Relaxed point defects in BePbP2 (I-42d)

Each is one defect in a periodic cell, named by the atoms that it adds and removes. Nearby atoms may have rearranged, and its site needn't be the most stable one. Unless it was free, the lattice is the bulk crystal's, which may come from another functional.

One P vacancy (Be12P23Pb12, charge +1), loosely relaxed in r2SCAN:
47
Lattice="2.7488 -8.2463 -5.5324 2.7488 8.2463 -5.5324 8.2463 -2.7488 5.5324" pbc="T T T"
Be 5.52 -2.779 -8.315
Be 5.287 3.056 -8.026
P 6.88 -1.641 -7.02
P 4.118 1.7 -6.898
P 4.207 -3.832 -6.817
Be 8.242 -2.727 -5.593
Be 2.803 -2.767 -5.547
Pb 5.529 -0.007 -5.512
Pb 10.968 -0.023 -5.524
Pb 5.503 5.519 -5.459
Pb 5.452 -5.694 -5.311
P 7.233 -4.116 -4.176
P 3.79 -1.391 -4.152
P 9.241 -1.382 -4.161
P 3.763 4.094 -4.153
P 12.727 -4.137 -4.143
P 7.218 1.397 -4.136
Pb 5.494 -8.045 -2.909
Be 8.276 -5.466 -2.781
Pb 10.967 -2.753 -2.783
Pb 5.542 -2.732 -2.784
Be 2.79 -0.002 -2.791
Be 8.246 0.006 -2.793
Pb 10.96 2.739 -2.805
Be 8.231 5.516 -2.761
Pb 5.458 2.736 -2.732
P 6.921 -6.466 -1.359
P 9.65 -4.497 -1.369
P 4.142 -4.437 -1.351
P 1.414 -1.052 -1.417
P 6.922 -1.017 -1.391
P 9.602 1.016 -1.383
P 6.871 4.489 -1.404
P 4.122 0.984 -1.349
Be 10.765 5.159 -0.29
Be 5.509 -5.493 0.002
Pb 8.293 -2.737 -0.004
Be 5.547 -0.025 -0.038
Be 10.986 -0.005 -0.013
Pb 8.202 2.738 -0.006
P 9.999 -6.888 1.358
P 6.511 -4.076 1.361
P 9.999 -1.363 1.398
P 4.497 -1.332 1.377
P 6.529 1.344 1.405
Pb 8.3 0.031 2.779
P 6.855 -1.71 4.123

One P vacancy (Be12P23Pb12, charge -1), loosely relaxed in r2SCAN:
47
Lattice="2.7488 -8.2463 -5.5324 2.7488 8.2463 -5.5324 8.2463 -2.7488 5.5324" pbc="T T T"
Be 5.526 -2.744 -8.314
Be 5.321 3.034 -8.041
P 4.2 -3.729 -6.917
P 6.902 -1.746 -6.922
P 4.144 1.694 -6.886
Be 2.821 -2.74 -5.577
Be 8.25 -2.765 -5.547
Pb 5.575 -0.049 -5.519
Pb 10.947 0.01 -5.539
Be 2.76 2.744 -5.53
Pb 5.568 5.526 -5.424
Pb 5.268 -5.638 -5.283
P 7.26 -4.147 -4.176
P 12.745 -4.108 -4.162
P 3.78 -1.377 -4.151
P 9.245 -1.382 -4.153
P 3.781 4.115 -4.151
P 7.236 1.417 -4.14
Pb 5.255 -8.072 -2.986
Be 8.255 -5.482 -2.77
Pb 5.564 -2.742 -2.824
Pb 10.979 -2.746 -2.787
Be 2.795 0.016 -2.781
Be 8.251 0.015 -2.788
Be 8.253 5.472 -2.777
Pb 5.449 2.718 -2.713
P 6.881 -6.519 -1.412
P 9.636 -4.493 -1.371
P 4.166 -4.446 -1.358
P 1.439 -1.057 -1.403
P 6.89 -0.984 -1.392
P 9.628 1.019 -1.38
P 6.889 4.481 -1.392
P 4.088 1.011 -1.328
Be 10.779 5.18 -0.306
Be 5.554 -5.507 -0.021
Pb 8.272 -2.724 -0.008
Be 5.501 -0.02 -0.028
Pb 8.216 2.732 0.016
P 10.069 -6.914 1.334
P 6.528 -4.107 1.378
P 9.99 -1.355 1.403
P 4.518 -1.324 1.445
P 6.5 1.347 1.395
Pb 8.277 -5.525 2.704
Pb 8.296 0.064 2.808
P 6.842 -1.719 4.122

One Be vacancy (Be11P24Pb12, charge -2), loosely relaxed in r2SCAN:
47
Lattice="2.7488 -8.2463 -5.5324 2.7488 8.2463 -5.5324 8.2463 -2.7488 5.5324" pbc="T T T"
P 5.88 0.65 -9.759
P 4.687 -1.091 -9.283
Pb 8.117 -0.035 -8.409
Be 5.356 2.61 -8.327
Be 5.603 -2.75 -8.171
P 4.192 -3.783 -6.907
P 6.97 -1.753 -6.802
P 4.107 1.773 -6.791
Be 2.806 -2.785 -5.576
Be 8.339 -2.724 -5.476
Pb 5.537 -0.008 -5.479
Be 2.742 2.816 -5.475
Pb 5.319 -5.643 -5.278
P 7.301 -4.123 -4.205
P 3.794 -1.415 -4.164
P 9.288 -1.302 -4.125
P 7.228 1.445 -4.131
P 3.811 4.205 -4.131
Be 8.249 -5.492 -2.83
Pb 5.557 -2.802 -2.814
Be 2.801 -0.018 -2.806
Be 8.253 0.063 -2.764
Pb 5.485 2.796 -2.685
Pb 10.9 -2.675 -2.61
P 6.814 -6.521 -1.501
P 4.069 -4.551 -1.489
P 1.344 -0.977 -1.479
P 6.883 -1.009 -1.41
P 4.103 1.052 -1.379
P 9.663 1.081 -1.37
P 6.935 4.551 -1.377
P 9.57 -4.534 -1.327
Pb 8.225 -8.282 -0.137
Be 5.479 -5.508 -0.085
Pb 2.745 -2.694 -0.116
Be 5.53 0.053 -0.071
Pb 8.239 -2.719 0.037
Pb 8.439 2.932 0.075
P 10.017 -6.985 1.27
P 6.509 -4.16 1.337
P 4.488 -1.348 1.304
P 6.606 1.437 1.334
P 9.989 -1.344 1.4
Pb 8.332 -5.525 2.683
Be 5.495 -2.737 2.681
Pb 8.249 0.017 2.806
P 6.878 -1.786 4.108

One Be vacancy (Be11P24Pb12, charge -1, atomic moments summing to 0.5 μB), relaxed in r2SCAN:
47
Lattice="2.7488 -8.2463 -5.5324 2.7488 8.2463 -5.5324 8.2463 -2.7488 5.5324" pbc="T T T"
P 6.059 0.783 -9.586
P 4.726 -1.046 -9.356
Pb 8.204 -0.091 -8.289
Be 5.417 2.59 -8.311
Be 5.597 -2.718 -8.163
P 4.153 -3.745 -6.874
P 4.135 1.788 -6.79
P 6.914 -1.755 -6.739
Be 8.193 2.646 -5.58
Be 8.337 -2.733 -5.454
Be 2.8 2.897 -5.511
Pb 5.487 0.005 -5.415
Pb 5.339 -5.624 -5.335
P 7.273 -4.12 -4.167
P 3.707 -1.416 -4.094
P 9.317 -1.35 -4.079
P 7.216 1.417 -4.071
P 3.814 4.222 -4.081
Be 2.713 0.146 -2.877
Be 8.21 -5.499 -2.792
Pb 5.517 -2.804 -2.759
Be 8.267 0.035 -2.729
Pb 5.484 2.817 -2.66
Pb 10.94 -2.687 -2.571
P 0.917 -0.602 -1.731
P 6.782 -6.505 -1.465
P 4.151 -4.666 -1.498
P 6.857 -0.991 -1.39
P 4.059 1.033 -1.375
P 6.968 4.573 -1.355
P 9.559 -4.538 -1.323
P 9.644 1.101 -1.335
Pb 8.365 -8.421 -0.201
Pb 2.693 -2.631 -0.205
Be 10.987 -5.535 0.007
Pb 8.217 -2.724 0
Be 5.49 0.039 -0.046
Pb 8.404 2.932 0.108
P 6.445 -4.227 1.24
P 10.024 -1.265 1.261
P 10.007 -6.96 1.358
P 4.545 -1.346 1.385
P 6.542 1.42 1.373
Pb 8.221 -5.546 2.622
Be 5.541 -2.875 2.631
Pb 8.322 0.052 2.723
P 7.357 -2.177 3.797

One Pb vacancy (Be12P24Pb11, charge -2), loosely relaxed in r2SCAN:
47
Lattice="2.7488 -8.2463 -5.5324 2.7488 8.2463 -5.5324 8.2463 -2.7488 5.5324" pbc="T T T"
Be 5.586 -2.871 -8.313
Pb 8.239 0.007 -8.238
P 7.348 -2.204 -7.104
P 3.676 2.165 -7.114
P 4.181 -3.728 -6.877
Pb 5.505 -5.493 -5.468
Be 13.714 -2.758 -5.484
Be 2.817 -2.631 -5.536
Pb 11.004 -0.01 -5.461
Be 8.209 2.688 -5.5
Pb 5.494 5.48 -5.503
Be 8.228 -2.857 -5.294
Be 2.729 2.657 -5.3
P 3.833 -1.206 -4.257
P 7.215 1.181 -4.297
P 3.7 -6.855 -4.078
P 12.778 -4.161 -4.081
P 9.293 -1.485 -4.149
P 3.781 4.033 -4.138
P 7.162 -4.14 -3.988
Be 8.287 -0.074 -2.887
Pb 5.562 2.558 -2.949
Be 2.68 -5.344 -2.792
Pb 5.376 -2.591 -2.818
Be 2.77 -0.075 -2.754
Be 8.265 -5.53 -2.724
Pb 11.026 -2.785 -2.724
P 10.048 0.631 -1.657
P 6.431 4.786 -1.667
P 9.563 -10.001 -1.356
P 4.115 -4.468 -1.363
P 6.916 -0.965 -1.408
P 4.112 1.034 -1.366
P 6.896 -6.518 -1.326
P 9.598 -4.464 -1.325
P 1.373 -1.003 -1.321
Pb 8.282 2.776 -0.207
Pb 8.191 -2.715 0.034
Be 5.547 0.075 -0.034
P 10.037 -6.742 1.299
P 4.486 -1.268 1.311
P 6.433 -4.124 1.403
P 6.578 1.417 1.39
P 9.918 -1.414 1.506
Pb 8.283 -5.44 2.721
Be 5.413 -2.642 2.698
Pb 8.225 0.04 2.838

One interstitial P atom (Be12P25Pb12, charge +1), loosely relaxed in r2SCAN:
49
Lattice="2.7488 -8.2463 -5.5324 2.7488 8.2463 -5.5324 8.2463 -2.7488 5.5324" pbc="T T T"
Be 5.549 -2.738 -8.258
Be 5.428 2.719 -8.143
P 6.871 -1.735 -6.886
P 4.061 -3.911 -6.819
P 4.093 1.724 -6.839
Be 8.28 -2.725 -5.561
Pb 10.912 -0.013 -5.576
Pb 5.977 -5.686 -5.546
Pb 5.529 0 -5.507
Pb 5.481 5.506 -5.491
P 3.586 -4.619 -4.734
P 3.667 -6.785 -4.246
P 3.753 -1.338 -4.157
P 7.281 1.384 -4.164
P 12.727 -4.145 -4.095
P 7.352 -4.031 -4.09
P 9.246 -1.398 -4.137
P 3.745 4.1 -4.094
Pb 5.495 -8.217 -2.8
Be 8.266 -5.522 -2.782
Pb 5.433 -2.811 -2.764
Be 2.732 -0.018 -2.787
Be 8.25 -0.01 -2.784
Pb 5.564 2.75 -2.787
Be 8.22 5.482 -2.757
Pb 10.991 -2.742 -2.726
Pb 10.855 2.888 -2.643
P 4.315 0.809 -1.522
P 6.876 -6.463 -1.402
P 9.583 -4.491 -1.401
P 6.897 -1.049 -1.432
P 9.587 0.992 -1.351
P 6.891 4.473 -1.363
P 4.071 -4.517 -1.309
P 1.405 -0.964 -1.333
Be 5.515 -5.494 -0.017
Be 10.931 -5.318 -0.029
Pb 8.245 -2.742 -0.023
Be 5.589 -0.102 -0.022
Be 10.965 0.009 0.032
Pb 8.235 2.732 0.038
Be 10.941 5.479 -0.015
P 9.858 -6.818 1.391
P 6.456 -4.072 1.36
P 4.516 -1.4 1.39
P 9.976 -1.379 1.402
P 6.492 1.327 1.378
Pb 8.191 -0.072 2.763
P 6.811 -1.77 4.167

One interstitial P atom (Be12P25Pb12, charge +3), loosely relaxed in r2SCAN:
49
Lattice="2.7488 -8.2463 -5.5324 2.7488 8.2463 -5.5324 8.2463 -2.7488 5.5324" pbc="T T T"
Pb 8.2 0.036 -8.254
Be 5.486 2.742 -8.313
Be 5.481 -2.759 -8.233
P 4.125 -3.778 -6.908
P 6.831 -1.738 -6.896
P 4.146 1.771 -6.899
Be 8.203 -2.73 -5.552
Be 2.752 -8.179 -5.496
Pb 5.485 -5.491 -5.494
Pb 5.459 -0.011 -5.52
Be 2.766 2.645 -5.483
P 7.249 -4.128 -4.17
P 9.233 -1.341 -4.168
P 7.24 1.375 -4.172
P 3.765 -6.859 -4.132
P 12.719 -4.129 -4.14
P 3.75 -1.43 -4.149
P 3.766 4.13 -4.147
Be 8.128 -0.054 -2.859
Be 8.199 -5.529 -2.782
Pb 5.524 -2.765 -2.809
Be 2.804 -0.02 -2.836
Pb 10.884 -2.658 -2.687
Pb 5.555 2.652 -2.706
P 6.89 -6.52 -1.36
P 4.18 -4.551 -1.426
P 9.576 -4.526 -1.393
P 6.884 -1.001 -1.402
P 4.046 0.971 -1.351
P 6.818 4.568 -1.435
P 1.278 -1.263 -1.243
P 9.695 1.254 -1.205
Be 5.497 -0.015 -0.074
Pb 8.257 -8.288 -0.042
Be 5.516 -5.525 -0.034
Be 10.987 -5.515 -0.05
Pb 8.237 -2.74 -0.035
P 10.972 2.732 -0.042
Pb 3.067 -2.81 0.112
Pb 7.914 2.83 0.145
P 10.016 -6.93 1.317
P 6.443 -4.082 1.317
P 9.946 -1.428 1.409
P 4.576 -1.233 1.486
P 6.385 1.223 1.464
Pb 8.23 -5.506 2.432
Be 5.529 -2.742 2.772
Pb 8.254 -0.034 2.799
P 6.882 -1.785 4.17

One interstitial P atom (Be12P25Pb12, charge -1), loosely relaxed in r2SCAN:
49
Lattice="2.7488 -8.2463 -5.5324 2.7488 8.2463 -5.5324 8.2463 -2.7488 5.5324" pbc="T T T"
Be 5.557 -2.777 -8.271
P 4.224 1.665 -7.03
P 4.206 -3.744 -6.878
P 6.864 -1.737 -6.937
Pb 5.583 -5.53 -5.563
Be 2.773 -2.784 -5.558
Be 8.216 -2.638 -5.574
Pb 5.517 -0.027 -5.542
Be 8.234 2.758 -5.488
Pb 5.609 5.598 -5.302
Pb 10.025 -4.944 -5.117
P 12.894 -4.251 -4.316
P 3.548 4.103 -4.307
P 3.836 -6.895 -4.163
P 7.294 -4.146 -4.159
P 3.785 -1.416 -4.182
P 7.318 1.287 -4.166
P 9.219 -1.271 -4.145
Pb 5.522 2.813 -3.001
Pb 10.975 -2.815 -2.873
Be 2.813 -0.006 -2.858
Be 2.834 -5.502 -2.816
Pb 5.477 -2.808 -2.763
Pb 5.545 -8.166 -2.678
Be 8.169 -5.592 -2.716
Be 8.223 0.014 -2.712
P 6.754 4.777 -1.649
P 4.169 1.057 -1.508
P 9.612 -4.57 -1.381
P 6.919 -1.08 -1.417
P 1.526 -0.984 -1.425
P 9.681 1.054 -1.397
P 4.099 -4.509 -1.339
P 6.884 -6.453 -1.249
Be 5.509 -0.002 -0.255
Be 11.028 -0.201 -0.199
Be 0.171 -0.025 -0.067
Pb 8.312 -8.244 0.018
Pb 8.246 -2.829 0.02
P 9.703 1.934 0.617
P 10.044 -1.44 1.279
P 10.026 -6.862 1.396
P 6.503 -4.133 1.453
P 4.873 -0.935 1.589
P 6.135 0.904 1.635
Pb 8.363 0.006 2.718
Pb 8.345 -5.433 2.795
Be 5.659 -2.629 2.788
P 7.002 -1.751 4.218

One interstitial P atom (Be12P25Pb12, charge +2, atomic moments summing to 0.5 μB), loosely relaxed in r2SCAN:
49
Lattice="2.7488 -8.2463 -5.5324 2.7488 8.2463 -5.5324 8.2463 -2.7488 5.5324" pbc="T T T"
Be 5.553 -2.721 -8.29
Be 5.424 2.716 -8.143
P 6.858 -1.724 -6.902
P 4.09 -3.951 -6.788
P 4.083 1.716 -6.847
Be 8.275 -2.73 -5.578
Pb 10.907 -0.043 -5.592
Pb 6.001 -5.677 -5.546
Pb 5.512 0.004 -5.515
Pb 5.467 5.509 -5.485
P 3.609 -4.594 -4.677
P 3.676 -6.781 -4.254
P 7.267 1.37 -4.171
P 12.718 -4.141 -4.113
P 7.33 -4.011 -4.08
P 9.246 -1.408 -4.14
P 3.764 -1.35 -4.145
P 3.738 4.095 -4.101
Pb 5.512 -8.208 -2.76
Be 8.276 -5.512 -2.784
Be 2.727 -0.014 -2.795
Be 8.253 -0.012 -2.792
Pb 5.56 2.751 -2.803
Be 8.207 5.48 -2.777
Pb 5.445 -2.774 -2.723
Pb 10.995 -2.746 -2.743
Pb 10.859 2.895 -2.61
P 4.294 0.819 -1.524
P 6.884 -6.461 -1.396
P 9.596 -4.489 -1.403
P 6.925 -1.042 -1.405
P 9.59 0.99 -1.362
P 6.884 4.465 -1.375
P 4.072 -4.496 -1.305
P 1.408 -0.963 -1.338
Be 5.507 -5.502 -0.011
Be 10.934 -5.338 -0.023
Pb 8.262 -2.751 -0.008
Be 5.584 -0.088 -0.022
Be 10.962 0.005 0.024
Pb 8.231 2.733 0.028
Be 10.932 5.482 -0.032
P 9.838 -6.858 1.388
P 6.478 -4.092 1.358
P 4.487 -1.378 1.385
P 9.973 -1.371 1.401
P 6.502 1.333 1.384
Pb 8.19 -0.075 2.771
P 6.802 -1.78 4.147

One interstitial Be atom (Be13P24Pb12, charge +2), loosely relaxed in r2SCAN:
49
Lattice="2.7488 -8.2463 -5.5324 2.7488 8.2463 -5.5324 8.2463 -2.7488 5.5324" pbc="T T T"
Be 5.511 -2.789 -8.307
P 4.129 -3.769 -6.933
P 6.834 -1.709 -6.932
P 4.164 1.744 -6.932
Be 8.192 -2.721 -5.557
Pb 5.482 -5.486 -5.514
Pb 5.485 -0.009 -5.503
Be 2.774 2.702 -5.536
P 3.755 -6.883 -4.157
P 12.712 -4.166 -4.224
P 7.226 -4.117 -4.166
P 3.761 -1.398 -4.158
P 9.278 -1.383 -4.156
P 7.277 1.356 -4.161
P 3.884 4.08 -4.121
Pb 5.482 -8.217 -2.769
Be 2.764 -5.495 -2.797
Be 8.207 -5.515 -2.783
Pb 5.512 -2.746 -2.794
Be 2.76 -0.009 -2.816
Be 8.253 -0.036 -2.763
Pb 10.93 -2.728 -2.683
Pb 5.582 2.613 -2.687
P 6.805 4.576 -1.463
P 6.883 -6.518 -1.367
P 4.135 -4.493 -1.39
P 9.58 -4.524 -1.371
P 1.424 -1.006 -1.383
P 6.883 -1.013 -1.386
P 4.065 0.984 -1.364
P 9.615 1.171 -1.279
Be 0.027 0.003 -0.05
Pb 8.268 -8.246 0.012
Be 5.516 -5.498 -0.018
Be 11 -5.508 -0.029
Pb 2.852 -2.721 -0.007
Pb 8.235 -2.736 0.011
Be 5.487 -0.018 -0.039
Pb 7.953 2.861 0.056
Be 10.588 2.246 0.329
P 9.986 -6.865 1.382
P 6.5 -4.116 1.37
P 9.972 -1.367 1.377
P 4.491 -1.33 1.409
P 6.442 1.3 1.421
Pb 8.286 -5.417 2.692
Be 5.523 -2.729 2.734
Pb 8.247 -0.017 2.773
P 6.864 -1.745 4.155

One interstitial Pb atom (Be12P24Pb13, charge +4), loosely relaxed in r2SCAN:
49
Lattice="2.7488 -8.2463 -5.5324 2.7488 8.2463 -5.5324 8.2463 -2.7488 5.5324" pbc="T T T"
Be 5.525 -2.737 -8.296
Be 5.394 2.856 -8.221
Pb 8.173 0.056 -8.11
P 4.105 -3.769 -6.982
P 6.839 -1.79 -6.872
P 4.086 1.752 -6.928
Pb 11.064 -0.195 -5.603
Pb 5.423 -0.038 -5.612
Pb 5.496 -5.362 -5.47
Be 8.246 -2.771 -5.549
Be 8.159 2.767 -5.525
Be 3.002 -7.985 -5.327
P 3.769 -1.469 -4.24
P 9.234 -1.395 -4.194
P 7.14 1.321 -4.203
P 3.821 4.2 -4.163
P 7.304 -4.15 -4.141
P 3.838 -6.646 -3.954
P 12.844 -3.96 -4.003
Pb 10.515 2.245 -3.401
Be 2.742 -0.056 -3.059
Be 8.108 -0.082 -2.882
Pb 5.496 -2.817 -2.831
Pb 5.516 2.728 -2.782
Be 8.104 -5.611 -2.711
Pb 10.875 -2.709 -2.7
Be 8.355 5.445 -2.625
P 6.84 -1.09 -1.46
P 9.566 -4.587 -1.435
P 4.116 -4.469 -1.381
P 9.365 0.938 -1.337
P 6.866 4.452 -1.332
P 6.868 -6.551 -1.213
P 3.848 0.86 -1.178
P 2.033 -0.445 -1.109
Pb 10.997 3.069 -0.588
Be 5.483 -0.093 -0.194
Be 10.967 -5.534 -0.091
Pb 8.253 -2.783 -0.087
Be 10.94 -0.015 -0.103
Pb 3.151 -2.597 0.136
Pb 7.915 2.672 0.355
P 9.988 -6.933 1.295
P 6.406 -4.024 1.321
P 9.969 -1.36 1.28
P 6.102 0.83 1.61
P 4.789 -1.052 1.776
Pb 8.279 -0.108 2.799
P 7.066 -1.916 4.243

One interstitial Pb atom (Be12P24Pb13, charge +2), loosely relaxed in r2SCAN:
49
Lattice="2.7488 -8.2463 -5.5324 2.7488 8.2463 -5.5324 8.2463 -2.7488 5.5324" pbc="T T T"
Be 5.471 2.763 -8.279
Be 5.498 -2.754 -8.225
Pb 8.225 0.035 -8.21
P 4.114 -3.775 -6.928
P 6.849 -1.741 -6.888
P 4.107 1.792 -6.892
Be 8.217 -2.751 -5.558
Pb 10.994 -0.06 -5.568
Pb 5.464 0.012 -5.563
Be 2.838 -8.119 -5.468
Pb 5.497 -5.49 -5.537
P 7.236 -4.142 -4.174
P 3.763 -1.419 -4.211
P 9.214 -1.367 -4.182
P 7.214 1.373 -4.193
P 3.798 -6.817 -4.084
P 12.686 -3.965 -3.958
P 3.807 3.971 -3.977
Be 2.821 -0.02 -2.893
Be 8.144 -0.036 -2.887
Be 8.169 -5.555 -2.782
Pb 5.484 -2.782 -2.817
Pb 10.836 -2.638 -2.639
Pb 5.61 2.642 -2.639
P 6.851 -1.024 -1.453
P 4.144 -4.523 -1.397
P 9.545 -4.538 -1.397
P 4.052 0.952 -1.377
P 9.441 0.964 -1.375
P 6.859 4.556 -1.391
P 6.883 -6.508 -1.327
P 1.542 -0.946 -1.348
Pb 10.982 2.751 -0.208
Be 10.983 -5.511 -0.075
Pb 8.201 -2.746 -0.071
Be 5.478 -0.045 -0.108
Be 5.483 -5.516 -0.032
Be 10.936 -0.122 0.026
Pb 3.077 -2.764 0.185
Pb 7.907 2.782 0.201
P 10.04 -6.939 1.3
P 6.413 -4.063 1.322
P 9.925 -1.443 1.372
P 4.648 -1.192 1.542
P 6.321 1.15 1.481
Pb 8.229 -5.505 2.367
Be 5.561 -2.737 2.826
Pb 8.251 -0.046 2.797
P 6.928 -1.788 4.214

One interstitial Pb atom (Be12P24Pb13, charge +1, atomic moments summing to 0.5 μB), loosely relaxed in r2SCAN:
49
Lattice="2.7488 -8.2463 -5.5324 2.7488 8.2463 -5.5324 8.2463 -2.7488 5.5324" pbc="T T T"
Be 5.507 -2.726 -8.316
Pb 8.242 0.065 -8.219
Be 5.383 2.839 -8.235
P 4.154 -3.733 -6.939
P 6.861 -1.745 -6.923
P 4.075 1.753 -6.905
Be 8.256 -2.726 -5.573
Be 8.172 2.768 -5.578
Pb 5.469 -0.006 -5.549
Be 2.968 -8.07 -5.375
Pb 5.481 -5.434 -5.445
P 3.755 -1.441 -4.216
P 9.234 -1.335 -4.203
P 7.161 1.405 -4.173
P 3.741 4.134 -4.167
P 7.272 -4.1 -4.145
P 12.745 -4.049 -4.096
P 3.756 -6.71 -3.975
Pb 10.246 2.04 -3.53
Be 2.749 -0.075 -2.942
Be 8.072 -0.071 -2.862
Be 8.19 -5.534 -2.755
Pb 5.45 -2.794 -2.778
Pb 10.897 -2.692 -2.753
Pb 5.412 2.664 -2.6
P 4.069 -4.505 -1.375
P 9.59 -4.526 -1.41
P 6.82 -1.059 -1.407
P 6.895 4.576 -1.404
P 6.914 -6.515 -1.287
P 9.307 0.828 -1.23
P 3.789 0.714 -1.122
P 2.016 -0.591 -1.001
Pb 11.153 2.913 -0.752
Pb 8.38 -8.409 -0.116
Be 10.978 -5.521 -0.062
Pb 8.237 -2.771 -0.015
Be 5.491 -0.075 -0.006
Be 10.933 -0.076 -0.012
Pb 8.019 2.797 0.126
Pb 3.135 -2.778 0.331
P 9.982 -6.879 1.349
P 6.36 -3.97 1.308
P 9.979 -1.407 1.36
P 6.395 1.249 1.456
P 4.728 -1.213 1.662
Pb 8.304 -0.009 2.77
Be 5.639 -2.742 2.903
P 7.124 -1.86 4.17

P in place of one Be atom (Be11P25Pb12, charge +3), loosely relaxed in r2SCAN:
48
Lattice="2.7488 -8.2463 -5.5324 2.7488 8.2463 -5.5324 8.2463 -2.7488 5.5324" pbc="T T T"
Be 5.573 -2.739 -8.332
Be 5.429 2.746 -8.322
Pb 8.301 -0.077 -8.238
P 4.143 -3.688 -6.929
P 6.834 -1.738 -6.888
P 4.134 1.74 -6.909
Pb 5.58 -5.422 -5.606
Be 8.234 -2.764 -5.559
Pb 5.469 0.004 -5.491
Pb 10.953 0.061 -5.436
Pb 5.565 5.4 -5.437
P 3.834 -6.863 -4.154
P 12.67 -4.101 -4.151
P 9.221 -1.39 -4.167
P 7.225 1.373 -4.162
P 7.226 -4.095 -4.129
P 3.727 -1.383 -4.113
P 3.757 4.09 -4.144
Be 8.249 -5.495 -2.792
Pb 5.484 -2.731 -2.758
Be 8.219 -0.011 -2.795
Be 2.754 0.062 -2.774
Pb 5.502 2.722 -2.785
Pb 10.914 2.698 -2.796
Be 8.25 5.403 -2.789
Pb 10.913 -2.669 -2.708
P 9.618 -9.934 -1.381
P 6.888 -6.502 -1.407
P 4.122 -4.525 -1.42
P 9.591 -4.488 -1.378
P 1.398 -1.063 -1.371
P 6.881 -1.014 -1.384
P 4.126 1.006 -1.37
P 9.59 0.975 -1.376
P 6.856 4.479 -1.4
Pb 8.178 2.712 -0.07
Be 5.491 -5.531 -0.039
Be 10.987 -5.464 -0.017
Pb 8.239 -2.734 0.019
P 0.008 0.003 -0.008
Be 5.518 -0.006 -0.015
Be 10.998 -0.002 -0.023
P 9.988 -6.827 1.387
P 6.51 -4.151 1.354
P 4.535 -1.377 1.403
P 9.987 -1.362 1.376
P 6.501 1.359 1.402
Pb 8.329 0.075 2.715

P in place of one Be atom (Be11P25Pb12, charge +1), loosely relaxed in r2SCAN:
48
Lattice="2.7488 -8.2463 -5.5324 2.7488 8.2463 -5.5324 8.2463 -2.7488 5.5324" pbc="T T T"
Be 5.572 -2.742 -8.357
Be 5.432 2.745 -8.342
Pb 8.301 -0.068 -8.244
P 4.156 -3.634 -6.934
P 6.82 -1.777 -6.898
P 4.142 1.773 -6.918
Pb 5.593 -5.412 -5.596
Be 8.235 -2.756 -5.578
Be 8.241 2.722 -5.563
Pb 5.473 0.002 -5.49
Pb 10.947 0.088 -5.45
Pb 5.576 5.391 -5.445
P 3.799 -6.852 -4.167
P 12.705 -4.108 -4.171
P 9.186 -1.395 -4.175
P 7.255 1.375 -4.162
P 7.277 -4.068 -4.13
P 3.694 -1.38 -4.106
P 3.721 4.068 -4.147
Be 8.245 -5.488 -2.8
Pb 5.484 -2.736 -2.754
Be 8.219 -0.02 -2.802
Be 2.75 0.067 -2.773
Pb 5.494 2.716 -2.787
Pb 10.923 2.706 -2.767
Be 8.252 5.399 -2.78
Pb 10.917 -2.67 -2.722
P 9.604 -9.974 -1.364
P 6.867 -6.432 -1.417
P 4.138 -4.588 -1.435
P 9.592 -4.521 -1.381
P 1.41 -1.013 -1.353
P 6.885 -0.985 -1.382
P 9.579 0.933 -1.375
P 4.131 0.966 -1.365
P 6.85 4.498 -1.405
Be 10.991 -5.457 -0.02
Pb 8.239 -2.741 0.028
P 0.006 0.011 -0.011
Be 5.519 -0.02 -0.014
Be 10.994 -0.014 -0.032
Pb 8.159 2.692 -0.043
P 10.025 -6.804 1.397
P 6.48 -4.155 1.365
P 4.588 -1.372 1.423
P 10.015 -1.361 1.376
P 6.446 1.329 1.421
Pb 8.324 0.073 2.747

P in place of one Pb atom (Be12P25Pb11, charge +1), loosely relaxed in r2SCAN:
48
Lattice="2.7488 -8.2463 -5.5324 2.7488 8.2463 -5.5324 8.2463 -2.7488 5.5324" pbc="T T T"
Be 5.458 -2.693 -8.273
Be 5.542 2.691 -8.28
P 4.132 -3.772 -6.922
P 6.696 -1.505 -6.725
P 4.306 1.516 -6.729
Be 2.812 -2.73 -5.557
Be 8.203 2.701 -5.608
Pb 5.509 -5.477 -5.52
Be 8.217 -2.71 -5.506
P 5.515 0.008 -5.516
Be 2.759 2.705 -5.511
Pb 5.476 5.51 -5.524
P 3.997 -1.2 -4.334
P 7.008 1.22 -4.327
P 3.775 -6.883 -4.172
P 12.743 -4.107 -4.182
P 7.248 -4.114 -4.14
P 9.328 -1.392 -4.127
P 3.739 4.157 -4.13
Be 8.268 -5.503 -2.777
Pb 5.551 -2.712 -2.79
Be 8.199 -0.068 -2.82
Be 2.819 0.043 -2.846
Pb 5.434 2.735 -2.792
Pb 10.988 2.742 -2.756
Be 8.225 5.47 -2.786
Pb 5.474 -8.197 -2.741
Pb 11.032 -2.802 -2.739
P 1.442 -1.014 -1.458
P 6.906 -6.509 -1.377
P 9.615 -4.507 -1.352
P 4.108 -4.448 -1.413
P 4.105 1.012 -1.363
P 9.595 0.981 -1.424
P 6.838 4.473 -1.414
P 6.881 -1.024 -1.345
Be 0.042 0 -0.065
Pb 8.301 -8.234 0.018
Pb 8.218 -2.79 0.036
Be 5.483 -0.007 0.01
Pb 8.241 2.739 0.014
P 10.017 -6.859 1.442
P 6.462 -4.2 1.395
P 4.438 -1.373 1.418
P 9.945 -1.37 1.389
P 6.514 1.357 1.393
Pb 8.231 -0.004 2.781
P 6.856 -1.751 4.141
